Relaxed structures: TiPd5

In TiPd5, every Ti atom was replaced by Mn, Zr or Hf. Each began in the structure of TiPd5, and the atoms and the lattice relaxed within its symmetry.

TiPd5 (Cmmm), relaxed in PBEsol (our DFT code):
{"group": "Cmmm", "cell": {"a": 3.876, "b": 11.479, "c": 3.913}, "sites": [["Pd", "2c", 0, 0.5, 0.5], ["Pd", "4i", 0, 0.3385, 0], ["Pd", "4j", 0, 0.1644, 0.5], ["Ti", "2a", 0, 0, 0]]}

TiPd5 (Cmmm), relaxed in LDA (VASP):
{"group": "Cmmm", "cell": {"a": 3.843, "b": 11.39, "c": 3.882}, "sites": [["Pd", "2c", 0, 0.5, 0.5], ["Pd", "4i", 0, 0.3384, 0], ["Pd", "4j", 0, 0.1645, 0.5], ["Ti", "2a", 0, 0, 0]]}

TiPd5 (Cmmm), relaxed in mBEEF (VASP):
{"group": "Cmmm", "cell": {"a": 3.885, "b": 11.517, "c": 3.929}, "sites": [["Pd", "2c", 0, 0.5, 0.5], ["Pd", "4i", 0, 0.3396, 0], ["Pd", "4j", 0, 0.1641, 0.5], ["Ti", "2a", 0, 0, 0]]}

TiPd5 (Cmmm), relaxed in HSE06 (our DFT code):
{"group": "Cmmm", "cell": {"a": 3.927, "b": 11.488, "c": 3.941}, "sites": [["Pd", "2c", 0, 0.5, 0.5], ["Pd", "4i", 0, 0.3398, 0], ["Pd", "4j", 0, 0.163, 0.5], ["Ti", "2a", 0, 0, 0]]}

TiPd5 (Cmmm), relaxed in WC (SIESTA):
{"group": "Cmmm", "cell": {"a": 3.881, "b": 11.517, "c": 3.917}, "sites": [["Pd", "2c", 0, 0.5, 0.5], ["Pd", "4i", 0, 0.3388, 0], ["Pd", "4j", 0, 0.1645, 0.5], ["Ti", "2a", 0, 0, 0]]}

MnPd5 (Cmmm), spin-polarized, relaxed in LDA (VASP):
{"group": "Cmmm", "cell": {"a": 3.811, "b": 11.433, "c": 3.842}, "sites": [["Mn", "2a", 0, 0, 0], ["Pd", "2c", 0, 0.5, 0.5], ["Pd", "4i", 0, 0.337, 0], ["Pd", "4j", 0, 0.165, 0.5]]}

MnPd5 (Cmmm), spin-polarized, relaxed in mBEEF (VASP):
{"group": "Cmmm", "cell": {"a": 3.877, "b": 11.727, "c": 3.891}, "sites": [["Mn", "2a", 0, 0, 0], ["Pd", "2c", 0, 0.5, 0.5], ["Pd", "4i", 0, 0.3364, 0], ["Pd", "4j", 0, 0.1663, 0.5]]}

MnPd5 (Cmmm), spin-polarized, relaxed in HSE06 (our DFT code):
{"group": "Cmmm", "cell": {"a": 3.914, "b": 11.796, "c": 3.907}, "sites": [["Mn", "2a", 0, 0, 0], ["Pd", "2c", 0, 0.5, 0.5], ["Pd", "4i", 0, 0.336, 0], ["Pd", "4j", 0, 0.1665, 0.5]]}

ZrPd5 (Cmmm), relaxed in PBEsol (our DFT code):
{"group": "Cmmm", "cell": {"a": 3.967, "b": 11.676, "c": 3.97}, "sites": [["Pd", "2c", 0, 0.5, 0.5], ["Pd", "4i", 0, 0.3354, 0], ["Pd", "4j", 0, 0.1675, 0.5], ["Zr", "2a", 0, 0, 0]]}

ZrPd5 (Cmmm), relaxed in LDA (VASP):
{"group": "Cmmm", "cell": {"a": 3.937, "b": 11.585, "c": 3.94}, "sites": [["Pd", "2c", 0, 0.5, 0.5], ["Pd", "4i", 0, 0.3351, 0], ["Pd", "4j", 0, 0.1677, 0.5], ["Zr", "2a", 0, 0, 0]]}

ZrPd5 (Cmmm), relaxed in mBEEF (VASP):
{"group": "Cmmm", "cell": {"a": 3.983, "b": 11.73, "c": 3.985}, "sites": [["Pd", "2c", 0, 0.5, 0.5], ["Pd", "4i", 0, 0.3363, 0], ["Pd", "4j", 0, 0.1671, 0.5], ["Zr", "2a", 0, 0, 0]]}

ZrPd5 (Cmmm), relaxed in HSE06 (our DFT code):
{"group": "Cmmm", "cell": {"a": 4.008, "b": 11.722, "c": 4.002}, "sites": [["Pd", "2c", 0, 0.5, 0.5], ["Pd", "4i", 0, 0.3367, 0], ["Pd", "4j", 0, 0.1661, 0.5], ["Zr", "2a", 0, 0, 0]]}

ZrPd5 (Cmmm), relaxed in WC (SIESTA):
{"group": "Cmmm", "cell": {"a": 3.974, "b": 11.698, "c": 3.98}, "sites": [["Pd", "2c", 0, 0.5, 0.5], ["Pd", "4i", 0, 0.3355, 0], ["Pd", "4j", 0, 0.1676, 0.5], ["Zr", "2a", 0, 0, 0]]}

HfPd5 (Cmmm), relaxed in LDA (VASP):
{"group": "Cmmm", "cell": {"a": 3.927, "b": 11.537, "c": 3.928}, "sites": [["Hf", "2a", 0, 0, 0], ["Pd", "2c", 0, 0.5, 0.5], ["Pd", "4i", 0, 0.3357, 0], ["Pd", "4j", 0, 0.1668, 0.5]]}

HfPd5 (Cmmm), relaxed in mBEEF (VASP):
{"group": "Cmmm", "cell": {"a": 3.965, "b": 11.661, "c": 3.966}, "sites": [["Hf", "2a", 0, 0, 0], ["Pd", "2c", 0, 0.5, 0.5], ["Pd", "4i", 0, 0.3372, 0], ["Pd", "4j", 0, 0.1658, 0.5]]}

HfPd5 (Cmmm), held on the lattice of TiPd5, relaxed in r2SCAN (our DFT code):
{"group": "Cmmm", "cell": {"a": 3.913, "b": 11.535, "c": 3.946}, "sites": [["Hf", "2a", 0, 0, 0], ["Pd", "2c", 0, 0.5, 0.5], ["Pd", "4i", 0, 0.3356, 0], ["Pd", "4j", 0, 0.1667, 0.5]]}

HfPd5 (Cmmm), held on the lattice of TiPd5, relaxed in PBEsol (our DFT code):
{"group": "Cmmm", "cell": {"a": 3.876, "b": 11.48, "c": 3.913}, "sites": [["Hf", "2a", 0, 0, 0], ["Pd", "2c", 0, 0.5, 0.5], ["Pd", "4i", 0, 0.3351, 0], ["Pd", "4j", 0, 0.1671, 0.5]]}

HfPd5 (Cmmm), held on the lattice of TiPd5, relaxed in LDA (VASP):
{"group": "Cmmm", "cell": {"a": 3.843, "b": 11.39, "c": 3.881}, "sites": [["Hf", "2a", 0, 0, 0], ["Pd", "2c", 0, 0.5, 0.5], ["Pd", "4i", 0, 0.3352, 0], ["Pd", "4j", 0, 0.1671, 0.5]]}

HfPd5 (Cmmm), held on the lattice of TiPd5, relaxed in mBEEF (VASP):
{"group": "Cmmm", "cell": {"a": 3.885, "b": 11.519, "c": 3.929}, "sites": [["Hf", "2a", 0, 0, 0], ["Pd", "2c", 0, 0.5, 0.5], ["Pd", "4i", 0, 0.3364, 0], ["Pd", "4j", 0, 0.1664, 0.5]]}

HfPd5 (Cmmm), held on the lattice of TiPd5, relaxed in HSE06 (our DFT code):
{"group": "Cmmm", "cell": {"a": 3.926, "b": 11.49, "c": 3.94}, "sites": [["Hf", "2a", 0, 0, 0], ["Pd", "2c", 0, 0.5, 0.5], ["Pd", "4i", 0, 0.3357, 0], ["Pd", "4j", 0, 0.1661, 0.5]]}
